Relaxed structures: Cu(111) on NaTaO3(010) (orthorhombic perovskite structure)

The metal film is strained to fit the substrate, and the learned potential PET-MAD placed it. DFT then relaxed the substrate's upper half and the film's two nearest planes, with the rest of the film rigid.

The substrate's slab alone (24 Na, 72 O and 24 Ta atoms), relaxed in r2SCAN+rVV10:
120
Lattice="5.4348 5.5038 0 -10.8696 5.5038 0 0 0 34.6829" pbc="T T F"
Na -6.918 3.98 5.5
Na -1.484 3.98 5.5
Na -6.918 9.484 5.5
O -5.14 2.871 5.948
O 0.294 2.871 5.948
O -8.678 5.152 5.887
O -3.243 5.152 5.887
O 2.192 5.152 5.887
O -5.14 8.375 5.948
Na -1.618 1.205 6.636
Na -7.053 6.709 6.636
Na -1.618 6.709 6.636
Ta -4.192 4.029 6.962
Ta 1.242 4.029 6.962
Ta -4.192 9.533 6.962
O -2.585 2.97 7.484
O 2.85 2.97 7.484
O -5.636 5.275 7.498
O -0.201 5.275 7.498
O -2.585 8.474 7.484
O -5.636 10.779 7.498
O -4.291 3.884 9.1
O 1.143 3.884 9.1
O -4.291 9.388 9.1
O -9.244 6.637 9.268
O -3.809 6.637 9.268
O 1.625 6.637 9.268
Ta 0.058 0.085 9.435
Ta -5.377 5.589 9.435
Ta 0.058 5.589 9.435
Ta -2.64 2.81 9.454
Ta -8.075 8.314 9.454
Ta -2.64 8.314 9.454
O -1.131 1.579 9.598
O -6.566 7.083 9.598
O -1.131 7.083 9.598
O -6.96 4.309 9.819
O -1.525 4.309 9.819
O 3.91 4.309 9.819
O -3.115 2.685 11.369
O 2.32 2.685 11.369
Na -5.452 2.945 11.358
Na -0.018 2.945 11.358
O -10.468 5.394 11.372
O -5.033 5.394 11.372
O 0.402 5.394 11.372
Na -8.126 5.666 11.366
Na -2.691 5.666 11.366
Na 2.743 5.666 11.366
O -3.115 8.189 11.369
Na -5.452 8.449 11.358
O -1.141 1.59 13.015
O -7.011 4.342 13.015
O -1.577 4.342 13.015
O 3.858 4.342 13.015
O -6.576 7.094 13.015
O -1.141 7.094 13.015
Ta 0 0 13.305
Ta -2.717 2.752 13.305
Ta 2.717 2.752 13.305
Ta -5.435 5.504 13.305
Ta 0 5.504 13.305
Ta -2.717 8.256 13.305
O -4.301 3.908 13.572
O 1.133 3.912 13.582
O -9.287 6.662 13.606
O -3.856 6.665 13.622
O 1.574 6.663 13.622
O -4.289 9.409 13.581
O -2.334 2.889 15.234
Na 2.718 5.301 15.234
O -5.811 5.548 15.249
O -0.439 5.558 15.242
O 5.048 5.554 15.225
Na -5.435 8.119 15.236
Na 0.044 8.107 15.243
O -7.769 8.383 15.234
O -2.284 8.363 15.243
Na 0.02 2.604 15.253
Na -8.166 5.339 15.261
Na -2.759 5.305 15.264
O 1.192 3.954 16.831
O -4.239 9.441 16.775
O -4.257 3.947 16.876
O 1.571 6.665 16.867
O -9.277 6.689 17.01
Ta 0.066 5.469 17.138
O -3.843 6.681 17.054
Ta -2.694 2.637 17.167
Ta -5.383 5.474 17.175
Ta -8.102 8.2 17.189
Ta -2.685 8.216 17.158
Ta -5.367 10.97 17.163
O -1.099 1.603 17.304
O -6.52 7.143 17.305
O -1.099 7.131 17.399
O -1.55 4.314 17.502
O -7.077 4.446 17.511
O 3.893 4.357 17.507
O -2.857 2.841 19.116
O 2.604 2.957 19.139
O 0.098 5.329 19.113
O -2.846 8.47 19.124
O -5.242 10.775 19.091
O -5.413 5.353 19.157
Ta -1.412 4.088 19.6
Ta -7.125 4.486 19.68
Ta -6.686 9.549 19.685
Na -1.098 7.056 19.858
Na 1.099 1.57 20.008
Na -4.155 6.919 20.049
O -2.413 5.297 20.535
O -8.189 5.585 20.633
O -5.631 8.426 20.641
O -0.365 3.129 20.718
Na -4.198 3.879 20.671
Na 1.363 4.576 20.841
O -6.299 3.445 20.92
O 3.448 5.086 20.932
Na -4.341 9.924 21.628

The substrate's slab alone (24 Na, 72 O and 24 Ta atoms), relaxed in r2SCAN+rVV10:
120
Lattice="5.4348 5.5038 0 -10.8696 5.5038 0 0 0 34.6829" pbc="T T F"
Na -6.918 3.98 5.5
Na -1.484 3.98 5.5
Na -6.918 9.484 5.5
O -5.14 2.871 5.948
O 0.294 2.871 5.948
O -8.678 5.152 5.887
O -3.243 5.152 5.887
O 2.192 5.152 5.887
O -5.14 8.375 5.948
Na -1.618 1.205 6.636
Na -7.053 6.709 6.636
Na -1.618 6.709 6.636
Ta -4.192 4.029 6.962
Ta 1.242 4.029 6.962
Ta -4.192 9.533 6.962
O -2.585 2.97 7.484
O 2.85 2.97 7.484
O -5.636 5.275 7.498
O -0.201 5.275 7.498
O -2.585 8.474 7.484
O -5.636 10.779 7.498
O -4.291 3.884 9.1
O 1.143 3.884 9.1
O -4.291 9.388 9.1
O -9.244 6.637 9.268
O -3.809 6.637 9.268
O 1.625 6.637 9.268
Ta 0.058 0.085 9.435
Ta -5.377 5.589 9.435
Ta 0.058 5.589 9.435
Ta -2.64 2.81 9.454
Ta -8.075 8.314 9.454
Ta -2.64 8.314 9.454
O -1.131 1.579 9.598
O -6.566 7.083 9.598
O -1.131 7.083 9.598
O -6.96 4.309 9.819
O -1.525 4.309 9.819
O 3.91 4.309 9.819
O -3.115 2.685 11.369
O 2.32 2.685 11.369
Na -5.452 2.945 11.358
Na -0.018 2.945 11.358
O -10.468 5.394 11.372
O -5.033 5.394 11.372
O 0.402 5.394 11.372
Na -8.126 5.666 11.366
Na -2.691 5.666 11.366
Na 2.743 5.666 11.366
O -3.115 8.189 11.369
Na -5.452 8.449 11.358
O -1.141 1.59 13.015
O -7.011 4.342 13.015
O -1.577 4.342 13.015
O 3.858 4.342 13.015
O -6.576 7.094 13.015
O -1.141 7.094 13.015
Ta 0 0 13.305
Ta -2.717 2.752 13.305
Ta 2.717 2.752 13.305
Ta -5.435 5.504 13.305
Ta 0 5.504 13.305
Ta -2.717 8.256 13.305
O -4.299 3.907 13.576
O 1.136 3.907 13.576
O -9.29 6.663 13.618
O -3.855 6.663 13.618
O 1.58 6.663 13.618
O -4.299 9.411 13.576
Na 0.026 2.593 15.24
O -2.318 2.874 15.237
O -5.835 5.564 15.239
O -0.4 5.564 15.239
O 5.035 5.564 15.239
Na -5.409 8.096 15.24
Na 0.026 8.096 15.24
O -7.753 8.377 15.237
O -2.318 8.377 15.237
Na -8.168 5.311 15.255
Na -2.734 5.311 15.255
Na 2.701 5.311 15.255
O -4.246 3.948 16.793
O 1.189 3.948 16.793
O -4.246 9.452 16.793
O -9.286 6.679 17.009
O -3.851 6.679 17.009
O 1.584 6.679 17.009
Ta -2.66 2.669 17.174
Ta -5.359 5.447 17.156
Ta 0.076 5.447 17.156
Ta -8.095 8.173 17.174
Ta -2.66 8.173 17.174
Ta -5.359 10.951 17.156
O -1.094 1.622 17.334
O -6.529 7.126 17.334
O -1.094 7.126 17.334
O -7.013 4.377 17.511
O -1.579 4.377 17.511
O 3.856 4.377 17.511
O -2.918 2.98 19.11
O 2.517 2.98 19.11
O -5.311 5.295 19.126
O 0.124 5.295 19.126
O -2.918 8.484 19.11
O -5.311 10.799 19.126
Ta -6.918 4.235 19.648
Ta -1.483 4.235 19.648
Ta 3.952 4.235 19.648
Na 1.088 1.558 19.97
Na -4.346 7.062 19.97
Na 1.088 7.062 19.97
O -5.965 3.117 20.726
O -0.531 3.117 20.726
O -7.87 5.391 20.659
O -2.435 5.391 20.659
O 2.999 5.391 20.659
O -5.965 8.62 20.726
Na -4.212 4.291 21.133
Na 1.223 4.291 21.133
Na -4.212 9.794 21.133

The strained film alone (60 Cu atoms), relaxed in r2SCAN+rVV10:
60
Lattice="5.4348 5.5038 0 -10.8696 5.5038 0 0 0 34.6829" pbc="T T F"
Cu 0.469 1.754 23.509
Cu -2.068 2.488 23.509
Cu -4.604 3.222 23.509
Cu 2.28 3.589 23.509
Cu -7.14 3.956 23.509
Cu -0.256 4.323 23.509
Cu -2.792 5.056 23.509
Cu 4.092 5.423 23.509
Cu -5.329 5.79 23.509
Cu 1.556 6.157 23.509
Cu -7.865 6.524 23.509
Cu -0.981 6.891 23.509
Cu -3.517 7.625 23.509
Cu -6.053 8.359 23.509
Cu -4.242 10.193 23.509
Cu -1.012 1.402 25.481
Cu -3.549 2.136 25.481
Cu 0.799 3.236 25.481
Cu -1.737 3.97 25.481
Cu -4.273 4.704 25.481
Cu 2.611 5.071 25.481
Cu -6.81 5.438 25.481
Cu 0.074 5.805 25.481
Cu -9.346 6.172 25.481
Cu -2.462 6.539 25.481
Cu -4.998 7.273 25.481
Cu -7.534 8.006 25.481
Cu -0.65 8.373 25.481
Cu -3.186 9.107 25.481
Cu -5.723 9.841 25.481
Cu 0.043 0.317 27.474
Cu 1.855 2.151 27.474
Cu -0.682 2.885 27.474
Cu -3.218 3.619 27.474
Cu 3.666 3.986 27.474
Cu -5.754 4.353 27.474
Cu 1.13 4.72 27.474
Cu -8.29 5.086 27.474
Cu -1.406 5.453 27.474
Cu -3.942 6.187 27.474
Cu 2.942 6.554 27.474
Cu -6.479 6.921 27.474
Cu 0.405 7.288 27.474
Cu -2.131 8.022 27.474
Cu -4.667 8.756 27.474
Cu 0.405 1.784 29.53
Cu -2.131 2.518 29.53
Cu -4.667 3.252 29.53
Cu 2.217 3.619 29.53
Cu -7.203 3.986 29.53
Cu -0.319 4.353 29.53
Cu -2.856 5.086 29.53
Cu 4.029 5.453 29.53
Cu -5.392 5.82 29.53
Cu 1.492 6.187 29.53
Cu -7.928 6.554 29.53
Cu -1.044 6.921 29.53
Cu -3.58 7.655 29.53
Cu -6.116 8.389 29.53
Cu -4.305 10.223 29.53
